Relaxed structures: amorphous Fe71Si14Y8Zr7

A learned potential made each cell by melting and quenching, and DFT then relaxed it at 0 K.

A cell of the glass, with its volume free (Fe71Si14Y8Zr7), relaxed in r2SCAN:
100
Lattice="11.232 0 0 0 11.232 0 0 0 11.232" pbc="T T T"
Fe 10.755 4.318 0.141
Si 10.989 7 0.126
Fe 0.324 9.372 0.121
Fe 1.004 0.427 0.251
Y 8.629 8.744 0.342
Fe 3.252 1.234 0.482
Zr 5.881 1.783 0.773
Fe 8.417 0.437 1.131
Fe 1.829 7.71 1.127
Fe 10.614 2.013 1.206
Fe 3.947 3.868 1.185
Fe 6.463 4.639 1.431
Fe 9.087 6.008 1.67
Y 5.828 9.788 1.67
Si 6.669 6.932 1.817
Fe 10.574 10.815 1.839
Fe 8.214 2.967 1.959
Fe 0.327 5.808 2.027
Fe 1.455 3.613 2.06
Fe 2.748 5.697 2.222
Fe 10.662 8.33 2.549
Si 3.447 2.005 2.622
Fe 3.769 7.776 2.66
Y 2.026 10.287 2.711
Fe 10.228 3.935 2.945
Fe 5.147 5.561 3.147
Si 8.621 10.171 3.101
Fe 7.158 0.874 3.179
Fe 5.773 3.05 3.208
Fe 9.559 1.285 3.331
Fe 8.25 7.793 3.276
Fe 4.81 0.4 3.54
Fe 1.483 7.325 3.603
Fe 3.427 4.03 3.744
Fe 7.748 5.352 3.71
Fe 5.95 7.708 4.002
Fe 10.264 6.376 4.093
Fe 1.167 4.825 4.18
Si 4.311 9.434 4.186
Y 0.972 1.917 4.338
Fe 10.751 10.543 4.415
Fe 8.063 2.886 4.468
Fe 6.61 9.987 4.658
Fe 3.52 6.264 4.842
Fe 3.864 2.165 5.023
Si 0.075 8.414 5.234
Fe 8.977 8.916 5.155
Fe 6.084 1.352 5.287
Fe 10.122 4.238 5.279
Fe 5.64 3.98 5.433
Fe 2.512 8.493 5.564
Zr 8.526 0.284 5.737
Fe 3.562 11.151 5.675
Fe 1.036 6.328 5.947
Fe 6.201 6.299 5.853
Si 7.941 4.656 6.072
Fe 3.186 4.242 6.191
Si 4.752 8.134 6.202
Fe 1.303 10.416 6.305
Si 0.823 4.032 6.65
Fe 7.196 8.406 6.678
Fe 7.323 2.47 6.917
Zr 9.516 6.857 6.858
Fe 2.478 2.18 7.117
Fe 10.326 9.75 7.092
Y 11.055 1.343 7.34
Fe 4.843 2.255 7.272
Fe 0.89 8.106 7.545
Y 5.861 10.723 7.625
Zr 2.948 6.199 7.945
Fe 3.012 0.05 7.97
Fe 3.204 8.934 7.986
Zr 6.242 5.076 8.188
Fe 5.417 7.615 8.337
Y 9.377 3.893 8.483
Fe 8.594 0.953 8.606
Fe 8.454 9.771 8.59
Si 0.263 6.008 8.799
Si 7.754 7.563 8.885
Fe 1.199 3.712 8.975
Fe 0.882 10.204 8.976
Si 6.514 2.116 9.146
Fe 10.382 8.328 9.321
Fe 1.938 1.281 9.516
Zr 3.879 3.339 9.631
Fe 4.581 0.677 9.813
Fe 9.32 6.212 9.948
Fe 1.607 7.779 9.878
Fe 10.844 2.006 10.03
Fe 6.058 8.962 10.086
Fe 9.965 10.999 10.31
Fe 7.153 11.134 10.28
Fe 6.283 4.01 10.528
Zr 3.176 9.838 10.648
Fe 8.518 2.142 10.723
Fe 7.055 6.337 10.745
Fe 1.717 5.349 10.902
Y 4.34 6.576 11.087
Si 1.57 2.909 11.156
Si 8.416 4.447 11.227

A cell of the glass, with its volume free (Fe71Si14Y8Zr7), relaxed in r2SCAN:
100
Lattice="11.2332 0 0 0 11.2332 0 0 0 11.2332" pbc="T T T"
Fe 6.569 0.641 0.132
Fe 7.42 3.067 0.094
Y 2.931 3.656 0.094
Zr 10.388 6.607 0.322
Fe 9.359 1.65 0.451
Fe 3.983 0.9 0.614
Fe 0.209 3.517 0.846
Fe 2.312 8.575 1.129
Fe 4.539 9.865 1.066
Y 5.317 7.074 1.244
Si 6.875 9.804 1.175
Si 5.446 2.575 1.323
Y 11.084 10.085 1.35
Fe 9.189 4.116 1.356
Fe 1.661 1.322 1.507
Fe 8.643 8.377 1.518
Fe 6.726 4.447 2.041
Fe 8.519 11.162 2.135
Si 8.115 6.265 2.208
Fe 7.657 2.131 2.31
Y 2.078 6.169 2.382
Fe 5.745 0.379 2.501
Fe 2.716 10.668 2.481
Fe 4.46 4.421 2.599
Fe 3.67 1.874 2.835
Si 1.729 3.272 2.883
Fe 10.975 4.641 3.023
Zr 10.312 2.101 3.106
Fe 3.785 8.661 3.512
Fe 8.491 4.296 3.669
Si 1.345 8.829 3.658
Y 6.804 9.086 3.813
Fe 5.775 2.643 3.889
Y 10.094 7.283 3.907
Fe 1.524 0.945 4.072
Fe 4.335 6.446 4.32
Fe 7.889 0.917 4.396
Fe 4.391 10.939 4.359
Fe 6.251 5.117 4.537
Fe 3.396 4.125 4.602
Y 10.229 10.51 4.724
Fe 1.043 3.117 5.164
Fe 2.379 10.203 5.3
Fe 3.48 1.7 5.384
Fe 10.248 4.385 5.355
Fe 7.586 3.105 5.538
Y 1.666 6.131 5.694
Si 8.35 5.644 5.763
Fe 5.928 0.989 5.885
Fe 10.229 2.032 5.939
Fe 3.741 8.345 6.039
Fe 5.033 3.432 6.135
Zr 6.407 7.495 6.421
Si 7.476 10.208 6.394
Fe 9.047 8.384 6.544
Fe 10.44 6.506 6.635
Fe 8.294 1.136 6.929
Si 2.697 3.519 6.934
Fe 4.234 5.775 6.876
Fe 4.344 10.657 6.901
Zr 1.359 0.945 7.063
Zr 0.673 8.957 7.068
Fe 6.598 4.949 7.155
Fe 0.145 4.12 7.504
Fe 8.875 3.541 7.569
Fe 9.651 10.56 7.656
Fe 4.181 1.653 7.845
Fe 6.481 2.515 7.751
Fe 2.795 7.531 8.244
Fe 5.01 8.698 8.291
Fe 6.508 0.019 8.431
Fe 7.617 8.889 8.45
Fe 2.666 10.064 8.518
Fe 10.319 1.626 8.595
Fe 4.603 4.065 8.625
Fe 2.302 5.109 8.605
Zr 8.914 6.145 8.559
Fe 0.488 6.732 8.626
Fe 1.202 2.848 9.132
Fe 10.108 8.583 9.156
Si 7.077 4.193 9.299
Fe 6.206 6.664 9.272
Fe 0.263 10.734 9.311
Fe 8.042 1.795 9.387
Fe 2.719 1.143 9.677
Fe 4.573 10.903 9.793
Si 4.029 6.084 9.897
Fe 5.404 2.19 10.001
Si 0.425 4.837 10.02
Si 1.17 8.676 9.973
Fe 9.536 3.751 10.077
Fe 6.144 9.227 10.323
Fe 3.668 8.517 10.356
Zr 8.739 10.57 10.362
Si 8.096 7.843 10.519
Fe 1.922 6.636 10.728
Si 0.366 1.343 10.782
Fe 5.545 4.573 11.083
Fe 7.758 5.602 11.138
Fe 2.226 10.605 11.093

A cell of the glass, with its volume free (Fe71Si14Y8Zr7), relaxed in r2SCAN:
100
Lattice="11.2172 0 0 0 11.2172 0 0 0 11.2172" pbc="T T T"
Fe 4.338 3.434 0.024
Fe 0.089 3.802 0.149
Y 6.309 8.665 0.234
Fe 10.132 0.122 0.272
Si 9.078 7.316 0.381
Fe 0.003 6.114 0.538
Y 4.253 0.362 0.594
Fe 2.477 5.074 0.669
Fe 2.154 2.49 0.97
Fe 11.033 8.754 1.017
Fe 1.307 11.15 0.997
Fe 3.883 7.196 1.082
Fe 8.897 5.038 1.188
Fe 2.56 9.156 1.221
Fe 6.801 2.516 1.268
Fe 8.594 9.859 1.423
Fe 5.095 5.203 1.466
Si 11.095 1.973 1.743
Fe 8.748 1.261 1.969
Fe 7.448 6.84 1.969
Fe 1.54 6.93 2.004
Fe 6.592 11.185 2.196
Fe 0.64 4.417 2.478
Si 4.718 9.405 2.543
Zr 4.465 2.818 2.688
Si 7.015 4.458 2.701
Fe 10.357 6.503 2.713
Fe 10.752 10.883 2.698
Fe 9.397 3.533 2.799
Fe 1.908 1.284 2.963
Fe 3.252 5.462 3.059
Fe 5.318 7.017 3.169
Fe 9.379 8.562 3.184
Fe 2.677 10.318 3.342
Fe 0.654 8.755 3.363
Fe 6.885 8.966 3.412
Fe 3.067 7.934 3.502
Si 8.56 10.754 3.615
Fe 7.037 2.012 3.692
Fe 4.774 0.306 3.889
Fe 8.146 6.605 4.129
Fe 1.243 6.34 4.403
Fe 5.25 4.761 4.501
Fe 10.459 4.979 4.599
Si 0.969 0.01 4.688
Y 9.936 1.73 4.777
Y 2.056 3.414 4.998
Fe 6.787 10.868 5.011
Fe 4.566 9.241 5.107
Fe 10.329 7.502 5.15
Fe 10.348 9.973 5.157
Fe 3.742 6.497 5.314
Si 6.093 7.273 5.384
Si 8.293 8.871 5.395
Fe 3.096 0.429 5.546
Fe 4.922 2.415 5.485
Y 7.943 4.217 5.498
Zr 1.742 8.809 5.844
Fe 7.082 1.615 6.195
Si 5.183 0.141 6.642
Fe 10.823 3.549 6.635
Si 4.113 4.52 6.726
Fe 8.145 6.908 6.768
Fe 8.59 11.031 6.805
Fe 6.435 9.252 6.925
Fe 2.073 6.238 6.95
Fe 4.179 7.898 7.253
Fe 6.053 5.995 7.381
Zr 10.713 5.963 7.398
Y 0.611 0.611 7.505
Fe 8.987 2.327 7.65
Fe 3.354 10.13 7.642
Zr 10.005 8.985 7.679
Fe 1.78 3.995 7.762
Zr 6.348 3.482 8.042
Fe 8.52 4.753 8.22
Fe 7.019 0.867 8.502
Y 3.72 1.796 8.477
Fe 1.679 8.208 8.507
Fe 6.033 7.823 8.821
Si 7.599 9.793 8.919
Fe 10.982 3.339 8.978
Fe 5.305 10.405 9.037
Fe 9.434 0.254 9.116
Fe 8.38 7.234 9.141
Y 3.9 5.751 9.405
Fe 1.061 5.582 9.619
Si 3.822 8.677 9.744
Fe 10.805 7.556 9.837
Fe 2.485 10.64 9.905
Fe 0.314 9.94 9.984
Si 2.076 3.469 10.066
Fe 9.725 5.322 10.099
Si 6.1 2.176 10.322
Fe 0.694 1.393 10.373
Fe 9.219 9.332 10.412
Zr 8.887 2.61 10.562
Zr 6.918 5.232 10.673
Fe 1.863 7.568 10.826
Fe 7.485 0.17 10.962

A cell of the glass, with its volume free (Fe71Si14Y8Zr7), relaxed in r2SCAN:
100
Lattice="11.2202 0 0 0 11.2202 0 0 0 11.2202" pbc="T T T"
Y 4.904 7.956 0.127
Fe 3.844 10.821 0.309
Fe 9.65 3.365 0.439
Si 2.365 1.62 0.472
Fe 4.774 2.209 0.643
Si 2.177 8.952 0.647
Fe 11.057 1.059 0.745
Fe 2.247 5.372 0.902
Fe 0.622 7.219 0.905
Fe 10.834 9.768 0.939
Fe 0.76 3.431 1.034
Zr 5.424 4.923 0.986
Fe 8.772 0.446 1.344
Fe 9.52 7.433 1.447
Fe 10.563 5.344 1.635
Fe 1.642 10.884 1.746
Fe 3.065 3.404 1.929
Fe 7.178 2.291 1.98
Fe 8.299 4.838 2.032
Fe 7.263 7.176 2.036
Fe 2.892 7.176 2.185
Fe 3.781 0.919 2.483
Y 6.118 10.333 2.457
Si 8.95 9.416 2.626
Fe 1.376 1.835 2.674
Fe 3.416 9.437 2.896
Zr 9.957 2.534 2.962
Si 5.075 3.024 2.971
Fe 3.945 5.228 3.229
Si 5.048 7.451 3.167
Fe 10.724 11.146 3.273
Y 0.567 8.387 3.442
Fe 8.261 0.39 3.825
Y 1.216 4.747 3.773
Fe 8.995 7.049 3.766
Zr 6.614 5.143 3.968
Si 1.989 11.126 3.966
Si 9.486 4.882 4.218
Fe 6.135 1.61 4.442
Fe 3.229 2.353 4.425
Fe 6.974 8.072 4.516
Fe 4.269 11.163 4.712
Fe 3.023 7.095 4.789
Si 0.842 1.955 4.914
Fe 8.158 2.939 5.147
Fe 4.805 8.78 5.213
Fe 9.908 1.116 5.411
Zr 9.238 9.344 5.401
Si 3.696 4.61 5.482
Fe 6.401 10.609 5.524
Fe 2.592 9.475 5.556
Fe 0.409 10.569 5.673
Fe 10.571 3.542 5.82
Fe 5.296 6.418 5.834
Fe 10.404 6.291 5.986
Fe 7.877 6.352 6.019
Fe 2.519 0.697 6.254
Si 0.853 8.102 6.324
Fe 4.717 1.955 6.407
Fe 6.26 3.884 6.445
Fe 1.581 5.7 6.442
Fe 7.824 0.976 6.455
Fe 2.068 3.246 6.675
Si 8.656 4.374 7.101
Fe 0.484 1.483 7.24
Fe 4.166 10.265 7.207
Si 10.022 11.066 7.401
Y 6.835 8.687 7.529
Fe 4.189 4.25 7.743
Zr 3.431 7.479 7.695
Si 5.998 0.443 7.844
Fe 9.479 2.197 7.844
Fe 11.029 4.505 7.862
Fe 1.368 10.282 7.949
Fe 10.327 8.801 8.002
Fe 9.246 6.547 8.199
Fe 7.152 2.616 8.444
Fe 0.553 6.891 8.371
Si 2.028 4.906 8.702
Fe 8.126 11.144 8.676
Y 6.598 5.649 8.829
Y 3.427 1.254 8.971
Fe 9.176 4.165 9.447
Fe 5.227 10.025 9.452
Fe 3.033 9.361 9.567
Zr 0.455 2.484 9.678
Fe 10.465 10.988 9.725
Fe 5.213 3.343 9.782
Fe 4.008 5.605 9.898
Fe 0.528 8.879 9.97
Fe 8.983 1.589 10.242
Fe 2.094 7.036 10.247
Fe 10.223 7.094 10.344
Fe 0.19 5.107 10.403
Fe 1.46 10.968 10.541
Zr 6.458 0.771 10.631
Fe 2.94 3.695 10.607
Y 8.297 9.109 10.742
Fe 7.363 3.4 10.947
Fe 8.327 5.797 11.2
